Relaxed structures from a DFT study of interstitial H in amorphous In-Zn oxide (In:Zn = 1:5)

They can include metastable forms and reference structures, such as a clean host or a free molecule. Learned potentials proposed many of the starting structures, and made any amorphous part.

A periodic cell (HIn12O78Zn60, charge +1), relaxed in HSE06:
151
Lattice="12.1805 0 0 0 12.1805 0 0 0 12.1805" pbc="T T T"
O 4.852 10.521 0.257
Zn 1.141 11.998 0.262
O 9.462 1.368 0.416
O 0.852 1.806 0.751
Zn 4.981 2.748 0.776
Zn 9.018 9.13 0.917
Zn 6.608 10.877 0.851
Zn 7.667 1.139 1.071
O 8.73 7.186 1.072
O 4.24 0.987 1.245
In 1.197 4.198 1.169
O 1.067 6.307 1.209
O 11.132 3.961 1.276
Zn 2.956 6.691 1.267
Zn 10.712 6.967 1.254
O 11.071 8.989 1.421
In 11.045 1.863 1.466
Zn 7.702 4.479 1.524
O 6.748 2.724 1.631
O 3.319 3.622 1.581
O 4.084 8.218 1.586
O 6.091 5.702 1.728
Zn 0.963 9.038 1.672
Zn 3.655 10.161 1.729
O 1.794 10.84 1.667
O 7.316 9.336 1.915
Zn 2.635 1.795 2.014
Zn 7.06 7.354 2.178
O 6.765 12.097 2.513
O 9.463 11.392 2.652
Zn 4.636 4.734 2.765
Zn 10.864 10.13 3.001
Zn 4.943 0.286 3.072
O 10.884 6.447 3.117
O 0.878 4.251 3.247
Zn 10.576 4.474 3.162
O 8.588 4.19 3.325
O 3.266 5.949 3.305
Zn 0.72 6.308 3.293
O 1.64 8.178 3.334
O 10.94 1.881 3.499
Zn 7.077 2.603 3.526
Zn 3.693 7.846 3.528
In 7.763 10.551 3.575
O 3.925 10.818 3.555
Zn 1.898 11.28 3.604
O 1.946 1.126 3.663
Zn 9.633 0.566 4.029
O 7.544 7.013 4.09
O 0.182 10.389 4.141
O 5.784 3.964 4.162
Zn 9.495 7.144 4.219
In 0.547 2.628 4.46
O 9.48 9.348 4.534
Zn 7.307 5.144 4.582
O 4.85 1.005 4.918
O 8.043 1.616 4.876
Zn 2.551 5.163 5.002
H 9.742 10.241 4.975
O 11.065 4.032 5.184
O 4.603 8.243 5.15
In 0.975 8.561 5.27
O 6.735 10.1 5.299
Zn 4.699 10.275 5.258
O 0.922 6.35 5.372
Zn 6.549 8.053 5.417
O 2.618 3.194 5.596
O 10.006 11.648 5.57
In 2.859 0.98 5.693
In 9.375 3.014 5.67
Zn 4.662 3.497 5.656
O 2.089 11.178 5.793
In 12.11 11.477 5.964
Zn 6.377 1.001 6.125
O 0.483 1.35 6.068
O 9.935 6.838 6.104
O 4.073 5.337 6.318
O 8.053 4.464 6.386
Zn 9.801 8.737 6.503
In 11.636 5.507 6.576
O 11.749 9.242 6.628
Zn 3.836 7.261 6.682
O 2.218 8.329 6.958
O 5.599 2.576 7.131
O 7.196 7.563 7.154
Zn 6.824 10.345 7.313
O 4.706 10.518 7.261
Zn 2.814 10.194 7.35
O 9.943 2.136 7.482
In 9.338 12.177 7.523
O 7.265 0.085 7.588
Zn 2.357 3.305 7.616
Zn 11.944 2.155 7.702
In 8.593 6.104 7.685
O 2.899 1.259 7.779
Zn 7.137 3.45 7.843
O 0.565 4.033 7.766
O 9.189 9.948 7.893
O 11.421 11.799 7.952
Zn 4.82 5.028 8.148
O 10.601 5.69 8.428
Zn 11.206 9.981 8.402
O 4.46 6.918 8.535
Zn 1.04 8.313 8.57
Zn 4.559 1.805 8.664
O 6.771 5.198 8.847
O 1.609 10.358 8.87
O 3.706 3.671 8.991
Zn 1.985 0.169 9.121
In 6.338 7.554 9.11
O 6.654 9.65 9.192
Zn 4.905 10.558 9.296
O 0.543 1.472 9.407
Zn 9.578 2.412 9.544
O 7.627 2.535 9.498
Zn 0.162 4.815 9.535
O 1.317 6.641 9.608
O 9.412 0.404 9.691
O 8.564 7.356 9.66
O 11.542 8.694 9.691
Zn 8.544 9.447 9.7
O 5.123 0.334 9.841
Zn 7.131 0.605 9.837
Zn 10.527 7.079 9.818
Zn 11.409 0.123 9.857
Zn 3.205 7.205 9.96
O 3.88 9.077 10.259
O 10.977 3.429 10.384
Zn 6.961 4.011 10.552
Zn 2.216 9.974 10.74
Zn 3.324 4.308 10.796
Zn 0.49 2.474 10.996
O 2.473 11.937 11.016
O 1.425 4.143 11.22
O 6.223 7.328 11.254
O 5.226 3.903 11.43
O 9.38 9.879 11.378
Zn 8.129 6.708 11.489
Zn 0.771 6.923 11.491
Zn 11.444 9.601 11.538
Zn 4.298 0.058 11.648
O 3.509 6.17 11.614
O 11.015 6.356 11.572
O 11.608 11.574 11.606
Zn 9.38 11.86 11.604
O 7.338 12.103 11.724
Zn 10.222 4.51 11.796
O 8.264 4.746 11.832
Zn 4.906 8.642 11.907
O 1.133 8.833 11.892
Zn 5.367 5.774 12.108

A periodic cell (HIn12O78Zn60, charge +1), relaxed in r2SCAN:
151
Lattice="12.1805 0 0 0 12.1805 0 0 0 12.1805" pbc="T T T"
O 4.837 10.514 0.207
Zn 1.127 11.991 0.247
O 9.455 1.412 0.336
Zn 4.998 2.709 0.745
O 0.86 1.782 0.754
Zn 6.601 10.848 0.801
Zn 9.009 9.099 0.888
Zn 7.694 1.1 1.055
O 8.724 7.152 1.065
O 4.253 0.954 1.244
In 1.214 4.14 1.175
O 1.088 6.258 1.206
O 11.158 3.902 1.325
Zn 2.982 6.644 1.284
Zn 10.699 6.951 1.271
O 11.064 8.971 1.356
In 11.031 1.772 1.48
Zn 7.726 4.437 1.509
O 6.763 2.689 1.596
O 3.35 3.58 1.562
O 4.092 8.201 1.559
O 1.775 10.825 1.63
O 6.121 5.646 1.718
Zn 0.937 9.028 1.65
Zn 3.62 10.136 1.658
O 7.277 9.305 1.834
Zn 2.653 1.761 2.024
Zn 7.061 7.325 2.171
O 6.78 12.07 2.482
O 9.508 11.455 2.57
Zn 4.661 4.685 2.738
Zn 4.947 0.198 3.028
Zn 10.814 10.07 3.002
O 10.868 6.384 3.107
Zn 10.532 4.448 3.162
O 8.571 4.109 3.334
O 1.039 4.245 3.296
O 3.356 5.972 3.267
Zn 0.678 6.296 3.266
O 1.627 8.162 3.29
O 10.941 1.826 3.524
Zn 7.086 2.504 3.485
Zn 3.69 7.896 3.516
In 7.824 10.504 3.51
O 3.888 10.749 3.489
Zn 1.882 11.251 3.575
O 1.958 1.096 3.667
Zn 9.636 0.5 4.052
O 5.766 3.845 4.136
O 7.439 6.921 4.093
O 9.389 9.089 4.083
O 0.161 10.414 4.106
Zn 9.467 7.131 4.253
In 0.548 2.601 4.463
Zn 7.261 5.073 4.565
O 8.03 1.567 4.886
Zn 2.528 5.106 4.869
O 4.869 0.685 4.96
O 11.1 3.996 5.148
O 4.54 8.32 5.173
In 0.942 8.551 5.233
Zn 4.707 10.414 5.239
O 0.954 6.342 5.326
Zn 6.469 8.094 5.263
O 6.766 10.093 5.285
In 9.375 3.009 5.628
O 2.656 3.152 5.599
O 9.966 11.62 5.622
In 2.877 0.944 5.701
Zn 4.65 3.552 5.665
O 2.099 11.136 5.789
Zn 9.743 9.551 5.88
In 12.128 11.463 5.992
Zn 6.393 1.008 6.1
O 0.482 1.33 6.107
O 9.932 6.714 6.087
O 4.058 5.366 6.262
O 8.011 4.431 6.374
In 11.647 5.523 6.543
O 11.63 9.274 6.478
Zn 3.745 7.263 6.643
O 2.14 8.325 6.978
O 5.578 2.564 7.093
O 7.255 7.645 7.104
H 7.883 8.392 7.263
Zn 2.834 10.159 7.343
O 4.71 10.546 7.274
Zn 6.752 10.454 7.309
In 9.319 0.061 7.55
O 9.95 2.162 7.484
O 7.239 0.15 7.639
Zn 2.357 3.281 7.607
Zn 11.938 2.193 7.714
In 8.691 6.052 7.663
O 8.957 9.85 7.709
O 2.9 1.249 7.792
Zn 7.121 3.432 7.828
O 0.584 4.031 7.752
O 11.331 11.594 7.983
Zn 4.794 5.028 8.102
Zn 10.918 9.726 8.247
O 10.662 5.649 8.482
O 4.448 6.92 8.489
Zn 1.04 8.363 8.646
Zn 4.573 1.785 8.653
O 6.771 5.243 8.801
O 1.667 10.341 8.889
O 3.725 3.663 8.965
Zn 1.996 0.145 9.115
In 6.31 7.493 9.173
O 6.62 9.601 9.172
Zn 4.877 10.536 9.324
O 0.504 1.406 9.377
O 7.632 2.549 9.481
Zn 0.168 4.804 9.533
Zn 9.589 2.4 9.598
O 1.315 6.636 9.623
O 8.558 7.345 9.617
O 9.398 0.399 9.694
O 11.505 8.686 9.665
Zn 8.489 9.454 9.693
O 5.123 0.322 9.836
Zn 7.131 0.61 9.831
Zn 10.538 7.04 9.848
Zn 11.432 12.158 9.814
Zn 3.194 7.178 9.949
O 3.9 9.029 10.267
O 10.998 3.406 10.401
Zn 6.97 4.016 10.54
Zn 3.327 4.281 10.777
Zn 2.248 9.959 10.768
Zn 0.492 2.416 10.974
O 2.472 11.934 11.014
O 1.435 4.093 11.197
O 6.247 7.291 11.293
O 9.367 9.861 11.333
O 5.235 3.873 11.401
Zn 8.167 6.678 11.476
Zn 0.787 6.878 11.513
Zn 11.442 9.574 11.518
Zn 4.299 0.072 11.635
O 3.52 6.138 11.601
O 11.017 6.326 11.598
O 11.584 11.557 11.612
Zn 9.397 11.848 11.598
O 7.346 12.079 11.695
Zn 10.255 4.465 11.838
O 8.292 4.716 11.816
Zn 4.926 8.609 11.925
O 1.132 8.807 11.866
Zn 5.364 5.734 12.123

A periodic cell (HIn12O78Zn60, charge +1), relaxed in HSE06:
151
Lattice="12.1805 0 0 0 12.1805 0 0 0 12.1805" pbc="T T T"
O 4.831 10.505 0.224
Zn 1.123 11.982 0.251
O 9.467 1.387 0.368
O 0.852 1.777 0.748
Zn 5 2.714 0.761
Zn 6.589 10.855 0.814
Zn 9.014 9.1 0.884
Zn 7.701 1.086 1.079
O 8.732 7.157 1.052
O 4.249 0.959 1.242
In 1.207 4.148 1.171
O 1.085 6.255 1.201
O 11.158 3.907 1.308
Zn 2.973 6.645 1.276
Zn 10.703 6.959 1.272
O 11.064 8.976 1.365
In 11.041 1.798 1.473
Zn 7.713 4.432 1.506
O 6.765 2.679 1.609
O 3.342 3.591 1.559
O 4.072 8.203 1.573
O 1.784 10.824 1.644
O 6.115 5.653 1.713
Zn 0.933 9.037 1.653
Zn 3.636 10.144 1.698
O 7.282 9.301 1.829
Zn 2.648 1.771 2.015
Zn 7.088 7.316 2.173
O 6.773 12.053 2.494
O 9.485 11.44 2.599
Zn 4.661 4.701 2.747
Zn 10.804 10.07 3.018
Zn 4.953 0.233 3.051
O 10.874 6.377 3.103
Zn 10.544 4.441 3.162
O 8.577 4.121 3.323
O 0.998 4.22 3.278
O 3.32 5.949 3.271
Zn 0.684 6.282 3.265
O 1.614 8.161 3.306
O 10.95 1.822 3.503
Zn 7.09 2.545 3.502
Zn 3.665 7.859 3.52
In 7.815 10.485 3.501
O 3.904 10.783 3.526
Zn 1.874 11.262 3.584
O 1.955 1.103 3.663
Zn 9.636 0.511 4.05
O 5.775 3.886 4.146
O 7.459 6.92 4.091
O 9.382 9.086 4.094
O 0.158 10.411 4.118
Zn 9.489 7.134 4.262
In 0.542 2.584 4.452
Zn 7.291 5.076 4.574
O 4.863 0.884 4.923
O 8.049 1.595 4.889
Zn 2.518 5.096 4.895
O 11.097 3.972 5.158
O 4.558 8.264 5.162
In 0.917 8.533 5.234
Zn 4.704 10.315 5.234
O 0.939 6.331 5.334
Zn 6.495 8.076 5.272
O 6.765 10.078 5.269
O 2.639 3.149 5.592
Zn 4.647 3.511 5.648
O 9.975 11.639 5.629
In 2.878 0.954 5.688
In 9.381 3.008 5.656
O 2.093 11.167 5.785
Zn 9.744 9.592 5.875
In 12.129 11.468 5.991
Zn 6.393 1.035 6.098
O 0.468 1.329 6.093
O 9.945 6.683 6.087
O 4.038 5.338 6.278
O 8.037 4.434 6.391
In 11.644 5.498 6.539
O 11.629 9.277 6.469
Zn 3.738 7.241 6.65
O 2.138 8.327 6.952
O 5.585 2.587 7.118
O 7.282 7.643 7.11
O 4.704 10.539 7.246
H 7.896 8.393 7.279
Zn 2.817 10.165 7.318
Zn 6.753 10.459 7.297
O 9.951 2.152 7.491
O 7.249 0.148 7.61
In 9.321 0.061 7.553
Zn 2.366 3.287 7.6
Zn 11.945 2.185 7.708
O 0.584 4.029 7.749
In 8.708 6.057 7.663
O 8.956 9.853 7.708
O 2.901 1.246 7.777
Zn 7.131 3.443 7.84
O 11.329 11.596 7.974
Zn 4.792 5.016 8.104
Zn 10.914 9.73 8.232
O 10.667 5.654 8.473
O 4.463 6.915 8.489
Zn 1.045 8.369 8.637
Zn 4.564 1.784 8.65
O 6.78 5.246 8.802
O 1.68 10.343 8.879
O 3.715 3.662 8.977
Zn 1.995 0.15 9.114
O 6.614 9.578 9.149
In 6.319 7.478 9.168
Zn 4.881 10.521 9.307
O 0.502 1.405 9.38
O 7.634 2.546 9.49
Zn 0.169 4.804 9.525
Zn 9.589 2.391 9.591
O 1.324 6.651 9.621
O 8.56 7.339 9.61
O 11.505 8.694 9.65
O 9.398 0.392 9.69
Zn 8.478 9.445 9.689
O 5.12 0.31 9.832
Zn 10.543 7.048 9.838
Zn 11.428 12.163 9.808
Zn 7.124 0.617 9.851
Zn 3.208 7.176 9.947
O 3.897 9.031 10.267
O 10.994 3.405 10.396
Zn 6.972 4.01 10.544
Zn 3.327 4.278 10.791
Zn 2.248 9.962 10.761
Zn 0.487 2.423 10.972
O 2.465 11.933 11.015
O 1.432 4.094 11.207
O 6.242 7.293 11.28
O 9.36 9.857 11.327
O 5.24 3.872 11.408
Zn 8.159 6.674 11.472
Zn 0.783 6.891 11.508
Zn 11.438 9.576 11.512
Zn 4.289 0.054 11.64
O 3.525 6.141 11.603
O 11.018 6.335 11.588
O 11.588 11.55 11.601
Zn 9.397 11.846 11.596
O 7.348 12.08 11.707
Zn 10.258 4.477 11.823
O 8.291 4.717 11.815
Zn 4.908 8.605 11.93
O 1.128 8.815 11.866
Zn 5.368 5.734 12.116

A periodic cell (HIn12O78Zn60, charge +1), relaxed in r2SCAN:
151
Lattice="12.1805 0 0 0 12.1805 0 0 0 12.1805" pbc="T T T"
O 9.444 1.373 0.339
O 4.869 10.55 0.281
Zn 1.189 12.009 0.257
O 0.866 1.805 0.707
Zn 2.671 7.251 0.723
Zn 4.956 2.766 0.766
Zn 6.638 10.881 0.899
Zn 7.658 1.155 1.036
Zn 9.02 9.088 0.957
In 1.148 4.17 1.083
O 11.088 3.905 1.216
O 1.017 6.298 1.161
O 8.778 7.137 1.151
O 4.245 0.995 1.257
Zn 10.806 6.931 1.255
In 11.045 1.768 1.427
O 11.114 8.946 1.403
O 4.095 8.212 1.535
O 6.728 2.717 1.609
O 3.267 3.633 1.571
Zn 7.663 4.485 1.561
O 6.027 5.692 1.745
Zn 3.678 10.169 1.746
O 1.811 10.856 1.676
Zn 0.908 9.12 1.756
O 7.311 9.322 1.923
Zn 2.639 1.801 2.038
Zn 7.007 7.351 2.163
O 6.823 12.101 2.542
O 9.559 11.433 2.622
Zn 4.544 4.719 2.761
Zn 4.99 0.296 3.077
Zn 10.567 4.263 3.134
Zn 10.796 10.036 3.136
O 0.767 4.231 3.164
Zn 1.383 6.132 3.179
O 10.724 6.333 3.173
O 8.557 4.141 3.345
O 1.712 8.139 3.276
Zn 3.791 7.759 3.429
O 10.93 1.945 3.471
Zn 7.053 2.508 3.506
O 3.938 10.851 3.548
O 3.291 5.872 3.621
In 7.893 10.529 3.618
Zn 1.915 11.284 3.626
O 1.94 1.131 3.676
H 11.473 6.447 3.782
Zn 9.681 0.568 4.051
O 5.723 3.86 4.113
O 7.339 6.907 4.081
O 0.22 10.312 4.143
Zn 9.252 7.142 4.215
O 9.433 9.092 4.256
In 0.567 2.657 4.494
Zn 7.198 5.056 4.59
O 4.861 0.976 4.941
O 8.023 1.578 4.895
O 4.595 8.282 5.082
O 11.054 4.014 5.204
In 1.032 8.533 5.229
Zn 4.745 10.31 5.235
O 0.861 6.33 5.293
O 6.777 10.102 5.315
Zn 2.571 5.208 5.35
Zn 6.526 8.067 5.403
O 10.049 11.698 5.599
In 2.864 0.968 5.713
In 9.33 3.016 5.68
O 2.602 3.208 5.652
Zn 4.676 3.46 5.668
O 2.102 11.157 5.798
In 12.123 11.439 5.997
O 0.498 1.333 6.09
O 9.909 6.903 6.074
Zn 6.383 0.96 6.16
Zn 9.837 8.997 6.171
O 8.009 4.487 6.394
O 4.221 5.324 6.377
In 11.574 5.544 6.565
Zn 3.965 7.295 6.646
O 11.798 9.185 6.669
O 2.278 8.292 6.909
O 5.617 2.554 7.147
O 7.112 7.609 7.166
O 4.75 10.499 7.241
Zn 2.87 10.158 7.335
Zn 6.906 10.269 7.325
In 9.34 0.002 7.518
O 9.926 2.147 7.509
O 7.253 0.057 7.64
In 8.576 6.195 7.63
Zn 11.913 2.157 7.695
Zn 2.315 3.239 7.684
O 0.544 4.033 7.739
O 2.908 1.238 7.804
O 9.134 9.909 7.819
Zn 7.133 3.476 7.872
O 11.416 11.705 7.998
Zn 4.842 5.023 8.213
O 10.574 5.701 8.437
Zn 11.067 9.885 8.414
O 4.465 6.938 8.51
Zn 0.997 8.366 8.464
Zn 4.578 1.805 8.677
O 6.762 5.218 8.89
O 1.66 10.31 8.861
O 3.701 3.651 8.994
Zn 1.983 0.126 9.112
In 6.326 7.559 9.16
O 6.662 9.669 9.244
Zn 4.915 10.591 9.263
O 0.534 1.438 9.38
O 7.597 2.535 9.527
Zn 0.085 4.797 9.492
O 1.266 6.676 9.49
Zn 9.544 2.386 9.565
O 9.406 0.373 9.699
O 8.545 7.38 9.687
Zn 8.542 9.459 9.713
O 5.117 0.337 9.843
Zn 7.126 0.578 9.804
Zn 10.488 7.099 9.799
Zn 3.143 7.268 9.834
O 11.544 8.712 9.793
Zn 11.414 0.065 9.871
O 3.933 9.09 10.239
O 10.954 3.411 10.359
Zn 6.919 4.023 10.581
Zn 2.249 9.948 10.739
Zn 3.293 4.332 10.767
Zn 0.469 2.459 10.953
O 2.497 11.909 11.005
O 1.38 4.164 11.133
Zn 0.644 6.903 11.333
O 6.249 7.33 11.317
O 5.174 3.945 11.443
O 9.362 9.867 11.413
O 3.478 6.22 11.466
Zn 8.154 6.709 11.539
O 10.957 6.323 11.552
Zn 11.43 9.595 11.597
O 11.646 11.543 11.633
Zn 9.335 11.833 11.603
Zn 4.325 0.078 11.651
O 7.301 12.095 11.716
Zn 10.152 4.455 11.777
O 8.222 4.746 11.861
Zn 5.029 8.729 11.855
O 1.329 8.699 11.96
Zn 5.266 5.823 12.156

A periodic cell (HIn12O78Zn60, charge +1), relaxed in HSE06:
151
Lattice="12.1805 0 0 0 12.1805 0 0 0 12.1805" pbc="T T T"
O 4.871 10.545 0.284
Zn 1.179 12.005 0.255
O 9.459 1.351 0.376
O 0.857 1.805 0.708
Zn 2.671 7.252 0.718
Zn 4.959 2.767 0.781
Zn 6.629 10.887 0.907
Zn 9.022 9.089 0.955
Zn 7.669 1.14 1.061
In 1.152 4.179 1.089
O 8.782 7.141 1.135
O 11.096 3.915 1.217
O 1.023 6.293 1.166
O 4.239 0.997 1.256
Zn 10.804 6.938 1.255
In 11.054 1.798 1.427
O 11.109 8.95 1.411
Zn 7.648 4.48 1.546
O 4.085 8.215 1.54
O 6.732 2.706 1.618
O 3.267 3.64 1.575
O 6.023 5.696 1.739
Zn 3.67 10.169 1.743
O 1.802 10.857 1.681
Zn 0.901 9.124 1.755
O 7.318 9.32 1.921
Zn 2.638 1.809 2.034
Zn 7.028 7.343 2.166
O 6.818 12.085 2.555
O 9.54 11.419 2.653
Zn 4.545 4.735 2.772
Zn 4.985 0.287 3.081
Zn 10.558 4.258 3.14
O 0.774 4.214 3.166
Zn 1.377 6.134 3.174
O 10.731 6.326 3.177
Zn 10.79 10.037 3.159
O 8.552 4.151 3.328
O 1.698 8.144 3.284
Zn 3.771 7.762 3.438
O 10.934 1.945 3.459
Zn 7.069 2.55 3.516
O 3.935 10.842 3.55
O 3.279 5.875 3.626
In 7.885 10.511 3.612
Zn 1.915 11.286 3.629
O 1.944 1.136 3.677
H 11.469 6.428 3.793
Zn 9.683 0.572 4.054
O 5.728 3.883 4.129
O 7.357 6.907 4.081
Zn 9.269 7.146 4.223
O 0.219 10.308 4.161
O 9.429 9.092 4.272
In 0.562 2.64 4.479
Zn 7.221 5.06 4.596
O 4.856 0.979 4.944
O 8.04 1.604 4.899
O 4.611 8.268 5.08
O 11.044 4 5.208
In 1.011 8.521 5.224
Zn 4.754 10.29 5.228
Zn 2.548 5.192 5.338
O 0.834 6.326 5.289
O 6.784 10.095 5.307
Zn 6.539 8.062 5.404
O 2.605 3.198 5.649
O 10.07 11.725 5.613
In 2.869 0.976 5.708
In 9.339 3.008 5.714
Zn 4.673 3.474 5.676
O 2.093 11.186 5.796
In 12.127 11.449 6
O 0.491 1.341 6.078
O 9.916 6.894 6.079
Zn 6.39 0.979 6.153
Zn 9.845 8.991 6.181
O 8.032 4.482 6.406
O 4.176 5.321 6.394
In 11.567 5.528 6.556
Zn 3.959 7.293 6.644
O 11.805 9.175 6.673
O 2.271 8.294 6.879
O 5.619 2.561 7.148
O 7.12 7.575 7.162
O 4.741 10.499 7.235
Zn 2.857 10.158 7.307
Zn 6.894 10.295 7.318
O 9.934 2.138 7.519
In 9.35 12.176 7.524
O 7.273 0.065 7.625
In 8.588 6.192 7.627
Zn 11.923 2.153 7.692
Zn 2.322 3.24 7.678
O 0.546 4.036 7.732
O 2.905 1.236 7.795
O 9.146 9.914 7.822
Zn 7.126 3.483 7.88
O 11.426 11.707 7.995
Zn 4.825 5.032 8.221
O 10.577 5.705 8.421
Zn 0.998 8.367 8.446
Zn 11.075 9.889 8.406
O 4.475 6.95 8.508
Zn 4.569 1.802 8.669
O 6.753 5.213 8.89
O 1.668 10.308 8.85
O 3.696 3.651 9.002
Zn 1.978 0.128 9.111
In 6.336 7.548 9.146
O 6.659 9.649 9.221
Zn 4.918 10.579 9.254
O 0.535 1.443 9.386
O 7.599 2.537 9.531
Zn 0.085 4.796 9.481
O 1.271 6.689 9.485
Zn 9.544 2.383 9.559
O 9.415 0.373 9.698
O 8.548 7.369 9.675
Zn 8.535 9.448 9.704
O 5.117 0.332 9.841
Zn 7.121 0.59 9.821
Zn 10.491 7.099 9.791
Zn 3.155 7.268 9.834
O 11.54 8.715 9.788
Zn 11.415 0.075 9.868
O 3.927 9.094 10.242
O 10.952 3.415 10.358
Zn 6.919 4.021 10.581
Zn 2.244 9.949 10.729
Zn 3.295 4.328 10.778
Zn 0.469 2.471 10.954
O 2.488 11.907 11.005
O 1.381 4.166 11.149
Zn 0.645 6.917 11.325
O 6.247 7.329 11.298
O 9.35 9.864 11.408
O 5.177 3.942 11.452
O 3.478 6.221 11.465
O 10.966 6.331 11.546
Zn 8.145 6.703 11.53
Zn 11.412 9.596 11.591
O 11.648 11.534 11.62
Zn 9.335 11.835 11.599
Zn 4.314 0.064 11.65
O 7.309 12.1 11.728
Zn 10.164 4.468 11.774
O 8.229 4.745 11.854
Zn 5.017 8.723 11.851
O 1.334 8.696 11.964
Zn 5.268 5.824 12.147

A periodic cell (HIn12O78Zn60, charge -1), relaxed in r2SCAN:
151
Lattice="12.1805 0 0 0 12.1805 0 0 0 12.1805" pbc="T T T"
O 9.438 1.395 0.341
O 4.857 10.499 0.255
Zn 1.171 11.974 0.278
O 0.911 1.779 0.75
Zn 4.971 2.713 0.737
Zn 9.033 9.137 0.947
Zn 6.617 10.85 0.871
O 8.707 7.182 1.05
Zn 7.665 1.117 1.058
In 1.205 4.151 1.235
O 1.062 6.275 1.242
O 4.28 0.948 1.276
O 11.162 3.882 1.317
Zn 2.956 6.68 1.306
Zn 10.679 6.939 1.26
In 11.066 1.738 1.411
Zn 7.695 4.499 1.444
O 11.079 8.95 1.413
O 6.742 2.724 1.548
O 3.332 3.576 1.591
O 4.107 8.214 1.591
O 6.078 5.694 1.686
Zn 0.948 9.04 1.687
O 1.822 10.819 1.681
Zn 3.686 10.159 1.751
O 7.316 9.332 1.91
Zn 2.67 1.74 2.042
Zn 7.022 7.364 2.153
O 6.809 12.068 2.508
O 9.548 11.42 2.576
Zn 4.665 4.696 2.729
Zn 5.028 0.278 3.145
O 10.833 6.331 3.09
Zn 10.819 10.046 3.095
O 8.523 4.215 3.201
Zn 10.481 4.366 3.18
O 1.008 4.266 3.35
O 3.334 5.953 3.263
Zn 0.631 6.317 3.286
O 1.644 8.153 3.317
O 11.053 1.805 3.437
Zn 7.142 2.599 3.437
Zn 3.706 7.853 3.534
In 7.89 10.532 3.608
O 3.952 10.828 3.569
Zn 1.913 11.259 3.626
O 1.987 1.09 3.689
Zn 9.686 0.558 4.01
O 5.779 3.895 4.124
O 7.431 6.967 4.051
Zn 9.426 7.146 4.14
O 0.202 10.379 4.135
O 9.436 9.118 4.22
In 0.543 2.593 4.484
Zn 7.298 5.111 4.55
O 8.122 1.59 4.694
Zn 2.498 5.104 4.877
O 4.921 0.93 5.02
O 10.974 3.947 5.176
O 4.545 8.274 5.174
O 0.9 6.348 5.333
In 0.982 8.56 5.27
O 6.762 10.077 5.3
Zn 4.739 10.323 5.287
Zn 6.502 8.043 5.365
O 2.617 3.144 5.588
Zn 4.639 3.498 5.612
O 10.011 11.752 5.628
In 2.888 0.936 5.737
O 2.109 11.12 5.813
In 9.279 2.943 5.877
In 12.093 11.46 5.99
O 0.544 1.311 6.106
O 9.964 6.96 6.054
Zn 9.79 9.05 6.127
Zn 6.443 1.115 6.256
O 8.067 4.64 6.318
O 3.99 5.317 6.273
In 11.57 5.512 6.505
O 11.727 9.29 6.585
Zn 3.787 7.218 6.666
H 7.823 2.184 6.941
O 2.18 8.292 6.996
O 7.092 7.631 7.144
O 5.437 2.696 7.213
Zn 6.902 10.234 7.323
O 4.727 10.464 7.286
Zn 2.842 10.142 7.372
In 9.333 0.028 7.566
O 10.127 2.125 7.625
Zn 2.371 3.353 7.574
In 8.617 6.258 7.584
O 0.571 4.056 7.731
O 7.223 12.173 7.695
O 2.882 1.231 7.821
Zn 12.06 2.139 7.751
Zn 7.156 3.455 7.823
O 9.109 9.919 7.805
O 11.421 11.698 8.02
Zn 4.808 4.949 8.102
O 10.598 5.693 8.406
Zn 11.064 9.868 8.363
O 4.403 6.845 8.522
Zn 1.026 8.325 8.62
Zn 4.505 1.832 8.733
O 6.725 5.174 8.83
O 1.655 10.309 8.908
O 3.618 3.685 9.025
Zn 2.007 0.11 9.146
In 6.278 7.515 9.106
O 6.643 9.614 9.254
Zn 4.923 10.566 9.293
O 0.576 1.419 9.462
Zn 0.11 4.819 9.493
Zn 9.576 2.404 9.598
O 7.62 2.516 9.566
O 1.283 6.617 9.629
O 8.562 7.357 9.624
O 9.419 0.376 9.727
O 11.521 8.675 9.709
Zn 8.535 9.43 9.69
Zn 7.117 0.583 9.81
Zn 10.523 7.038 9.828
Zn 11.421 0.064 9.882
O 5.094 0.339 9.861
Zn 3.171 7.183 9.949
O 3.91 9.033 10.255
O 11.004 3.432 10.402
Zn 6.935 4.019 10.534
Zn 3.279 4.33 10.81
Zn 2.254 9.926 10.779
Zn 0.527 2.482 11.001
O 2.502 11.889 11.043
O 1.405 4.165 11.271
O 6.223 7.299 11.252
O 5.188 3.896 11.408
O 9.387 9.854 11.37
Zn 8.142 6.712 11.457
Zn 0.778 6.862 11.527
O 3.48 6.186 11.631
O 11.008 6.328 11.587
Zn 11.45 9.579 11.559
Zn 9.348 11.83 11.609
Zn 4.328 0.049 11.67
O 11.612 11.566 11.665
O 7.31 12.072 11.713
Zn 10.243 4.47 11.845
O 8.286 4.75 11.777
Zn 4.927 8.623 11.913
O 1.14 8.795 11.903
Zn 5.34 5.76 12.086
